Relaxed structures from a DFT study of AlMe2Cl adsorbed on Si(111), with one Cl on each top Si atom

They can include metastable forms and reference structures, such as a clean host or a free molecule. Learned potentials proposed many of the starting structures, and made any amorphous part.

A slab (AlC2Cl10H15Si54), relaxed in r2SCAN+rVV10 with the first 27 atoms held:
82
Lattice="11.531 0 0 -5.7655 9.9862 0 0 0 32" pbc="T T F"
H 1.921 1.11 5
H 5.765 1.11 5
H 9.609 1.11 5
H 0 4.439 5
H 3.843 4.439 5
H 7.687 4.439 5
H -1.922 7.767 5
H 1.921 7.767 5
H 5.765 7.767 5
Si 1.922 1.11 6.495
Si 5.766 1.11 6.495
Si 9.609 1.11 6.495
Si 0 4.438 6.495
Si 3.844 4.438 6.495
Si 7.687 4.438 6.495
Si -1.922 7.767 6.495
Si 1.922 7.767 6.495
Si 5.766 7.767 6.495
Si 0 0 7.28
Si 3.844 0 7.28
Si 7.687 0 7.28
Si -1.922 3.329 7.28
Si 1.922 3.329 7.28
Si 5.766 3.329 7.28
Si -3.844 6.657 7.28
Si 0 6.657 7.28
Si 3.844 6.657 7.28
Si -0.001 0 9.629
Si 3.843 -0.001 9.629
Si 7.686 -0.001 9.629
Si -1.922 3.328 9.629
Si 1.921 3.328 9.629
Si 5.766 3.328 9.629
Si -3.843 6.658 9.629
Si -0.001 6.657 9.629
Si 3.843 6.658 9.629
Si 0 2.218 10.418
Si 3.844 2.219 10.414
Si 7.688 2.218 10.416
Si -1.921 5.547 10.416
Si 1.921 5.547 10.414
Si 5.766 5.547 10.413
Si -3.843 8.877 10.416
Si -0.001 8.876 10.418
Si 3.843 8.877 10.416
Si 0 2.219 12.775
Si 3.843 2.216 12.77
Si 7.687 2.216 12.771
Si -1.922 5.548 12.772
Si 1.918 5.549 12.769
Si 5.77 5.55 12.767
Si -3.843 8.877 12.771
Si -0.005 8.874 12.774
Si 3.841 8.877 12.771
Si 1.922 1.109 13.546
Si 5.766 1.107 13.542
Si 9.609 1.109 13.546
Si 0 4.437 13.546
Si 3.846 4.44 13.524
Si 7.688 4.435 13.539
Si 1.92 7.767 13.541
Si 5.765 7.769 13.538
Si -1.925 7.764 13.552
Cl 1.928 1.109 15.607
Cl 5.761 1.111 15.604
Cl 9.606 1.107 15.607
Cl 0.003 4.44 15.607
Cl 3.832 4.435 15.598
Cl 7.691 4.45 15.601
Cl -1.938 7.756 15.61
Cl 1.921 7.759 15.602
Cl 5.779 7.765 15.6
H 6.249 2.967 17.999
H 3.813 7.26 17.95
H 4.5 2.87 18.253
H 2.823 5.832 18.29
Al 5.323 5.288 18.536
C 5.419 3.352 18.596
C 3.721 6.379 18.59
Cl 7.169 6.322 18.661
H 5.594 3.023 19.625
H 3.555 6.748 19.608

A slab (AlC2Cl10H15Si54), relaxed in r2SCAN+rVV10 with the first 27 atoms held:
82
Lattice="11.531 0 0 -5.7655 9.9862 0 0 0 32" pbc="T T F"
H 1.921 1.11 5
H 5.765 1.11 5
H 9.609 1.11 5
H 0 4.439 5
H 3.843 4.439 5
H 7.687 4.439 5
H -1.922 7.767 5
H 1.921 7.767 5
H 5.765 7.767 5
Si 1.922 1.11 6.495
Si 5.766 1.11 6.495
Si 9.609 1.11 6.495
Si 0 4.438 6.495
Si 3.844 4.438 6.495
Si 7.687 4.438 6.495
Si -1.922 7.767 6.495
Si 1.922 7.767 6.495
Si 5.766 7.767 6.495
Si 0 0 7.28
Si 3.844 0 7.28
Si 7.687 0 7.28
Si -1.922 3.329 7.28
Si 1.922 3.329 7.28
Si 5.766 3.329 7.28
Si -3.844 6.657 7.28
Si 0 6.657 7.28
Si 3.844 6.657 7.28
Si 0.001 0 9.629
Si 3.844 0 9.629
Si 7.688 -0.001 9.628
Si -1.921 3.329 9.628
Si 1.923 3.33 9.629
Si 5.765 3.329 9.628
Si -3.843 6.658 9.629
Si 0.001 6.657 9.629
Si 3.843 6.657 9.628
Si 0.002 2.219 10.414
Si 3.844 2.219 10.415
Si 7.688 2.219 10.411
Si -1.921 5.548 10.415
Si 1.923 5.548 10.419
Si 5.766 5.548 10.415
Si -3.843 8.876 10.417
Si 0.001 8.876 10.415
Si 3.845 8.875 10.414
Si 0.005 2.221 12.769
Si 3.843 2.222 12.769
Si 7.688 2.219 12.765
Si -1.919 5.549 12.77
Si 1.924 5.547 12.776
Si 5.764 5.548 12.769
Si -3.843 8.877 12.773
Si 0.001 8.875 12.77
Si 3.845 8.873 12.77
Si 1.925 1.109 13.544
Si 5.767 1.109 13.534
Si 9.612 1.109 13.526
Si 0.001 4.439 13.544
Si 3.846 4.438 13.549
Si 7.688 4.438 13.533
Si -1.92 7.767 13.544
Si 1.923 7.767 13.545
Si 5.768 7.766 13.544
Cl 1.927 1.113 15.605
Cl 5.764 1.113 15.599
Cl 9.614 1.109 15.595
Cl -0.007 4.436 15.606
Cl 3.864 4.427 15.606
Cl 7.684 4.44 15.598
Cl -1.918 7.766 15.605
Cl 1.922 7.776 15.606
Cl 5.765 7.762 15.605
H -1.481 2.916 17.995
H 2.531 9.841 18.004
H -2.425 4.367 18.357
H 0.803 9.924 18.372
C 7.549 0.333 18.641
Al 7.634 2.269 18.553
Cl 5.797 3.321 18.633
C 9.261 3.323 18.633
H 7.758 0.007 19.667
H -1.88 3.313 19.658

A slab (AlC2Cl10H15Si54), relaxed in r2SCAN+rVV10 with the first 27 atoms held:
82
Lattice="11.531 0 0 -5.7655 9.9862 0 0 0 32" pbc="T T F"
H 1.921 1.11 5
H 5.765 1.11 5
H 9.609 1.11 5
H 0 4.439 5
H 3.843 4.439 5
H 7.687 4.439 5
H -1.922 7.767 5
H 1.921 7.767 5
H 5.765 7.767 5
Si 1.922 1.11 6.495
Si 5.766 1.11 6.495
Si 9.609 1.11 6.495
Si 0 4.438 6.495
Si 3.844 4.438 6.495
Si 7.687 4.438 6.495
Si -1.922 7.767 6.495
Si 1.922 7.767 6.495
Si 5.766 7.767 6.495
Si 0 0 7.28
Si 3.844 0 7.28
Si 7.687 0 7.28
Si -1.922 3.329 7.28
Si 1.922 3.329 7.28
Si 5.766 3.329 7.28
Si -3.844 6.657 7.28
Si 0 6.657 7.28
Si 3.844 6.657 7.28
Si 0 -0.001 9.628
Si 7.688 0 9.629
Si -1.922 3.329 9.628
Si 1.922 3.329 9.628
Si 5.767 3.328 9.629
Si -3.843 6.657 9.628
Si 0 6.658 9.629
Si 3.844 6.658 9.629
Si -1.921 9.985 9.629
Si 0 2.218 10.412
Si 3.845 2.218 10.413
Si 7.689 2.218 10.417
Si -1.922 5.548 10.416
Si 1.923 5.548 10.413
Si 5.766 5.547 10.415
Si -3.843 8.875 10.415
Si 0.001 8.876 10.416
Si 3.845 8.877 10.417
Si 0 2.218 12.765
Si 3.846 2.214 12.767
Si 7.691 2.218 12.773
Si -1.923 5.548 12.771
Si 5.768 5.548 12.771
Si 1.92 5.551 12.768
Si -3.843 8.874 12.77
Si 0.001 8.876 12.772
Si 3.845 8.879 12.773
Si 1.922 1.108 13.534
Si 5.77 1.109 13.542
Si 9.614 1.11 13.549
Si 0 4.437 13.535
Si 3.842 4.435 13.526
Si 7.688 4.436 13.545
Si -1.92 7.767 13.544
Si 1.925 7.768 13.542
Si 5.766 7.766 13.544
Cl 1.91 1.107 15.596
Cl 5.764 1.115 15.603
Cl 9.629 1.119 15.607
Cl -0.005 4.425 15.597
Cl 3.854 4.443 15.599
Cl 7.689 4.436 15.606
Cl -1.917 7.767 15.605
Cl 1.93 7.761 15.604
Cl 5.767 7.766 15.606
H 3.793 1.492 18.011
H 1.411 5.822 17.957
H 4.786 2.937 18.251
H 3.14 5.916 18.317
Al 2.296 3.498 18.536
C 3.897 2.406 18.6
Cl 0.447 2.466 18.646
C 2.202 5.433 18.602
H 4.088 2.094 19.632
H 1.963 5.758 19.62

A slab (AlC2Cl10H15Si54), relaxed in r2SCAN+rVV10 with the first 27 atoms held:
82
Lattice="11.531 0 0 -5.7655 9.9862 0 0 0 32" pbc="T T F"
H 1.921 1.11 5
H 5.765 1.11 5
H 9.609 1.11 5
H 0 4.439 5
H 3.843 4.439 5
H 7.687 4.439 5
H -1.922 7.767 5
H 1.921 7.767 5
H 5.765 7.767 5
Si 1.922 1.11 6.495
Si 5.766 1.11 6.495
Si 9.609 1.11 6.495
Si 0 4.438 6.495
Si 3.844 4.438 6.495
Si 7.687 4.438 6.495
Si -1.922 7.767 6.495
Si 1.922 7.767 6.495
Si 5.766 7.767 6.495
Si 0 0 7.28
Si 3.844 0 7.28
Si 7.687 0 7.28
Si -1.922 3.329 7.28
Si 1.922 3.329 7.28
Si 5.766 3.329 7.28
Si -3.844 6.657 7.28
Si 0 6.657 7.28
Si 3.844 6.657 7.28
Si 0 0 9.628
Si 3.845 0 9.629
Si 7.687 0 9.629
Si -1.922 3.329 9.628
Si 1.923 3.329 9.628
Si 5.766 3.328 9.628
Si -3.843 6.656 9.629
Si 0 6.656 9.629
Si 3.843 6.656 9.629
Si 0.001 2.219 10.412
Si 3.845 2.219 10.415
Si 7.687 2.219 10.415
Si -1.921 5.546 10.417
Si 1.922 5.546 10.417
Si 5.766 5.547 10.415
Si -3.843 8.876 10.413
Si 0.001 8.875 10.416
Si 3.844 8.876 10.413
Si 0.001 2.219 12.765
Si 3.846 2.22 12.771
Si 7.686 2.22 12.77
Si -1.919 5.545 12.773
Si 1.92 5.545 12.773
Si 5.766 5.545 12.771
Si -3.839 8.877 12.768
Si 0 8.876 12.772
Si 3.839 8.877 12.767
Si 1.923 1.11 13.535
Si 5.767 1.108 13.544
Si 9.61 1.109 13.534
Si 0.001 4.434 13.549
Si 3.844 4.438 13.544
Si 7.689 4.438 13.544
Si -1.92 7.763 13.542
Si 1.921 7.763 13.541
Si 5.766 7.769 13.526
Cl 1.916 1.12 15.597
Cl 5.768 1.105 15.605
Cl 9.616 1.12 15.596
Cl 0.002 4.416 15.607
Cl 3.845 4.438 15.606
Cl 7.69 4.437 15.605
Cl -1.926 7.762 15.603
Cl 1.93 7.764 15.603
Cl 5.767 7.753 15.598
H -3.372 9.15 17.936
H 3.228 9.251 18.01
H -4.141 7.609 18.335
H 3.984 7.67 18.253
Al 5.713 9.547 18.538
Cl -0.024 1.678 18.645
C -4.092 8.667 18.601
C 3.968 8.705 18.6
H -3.676 8.732 19.612
H 3.6 8.696 19.632
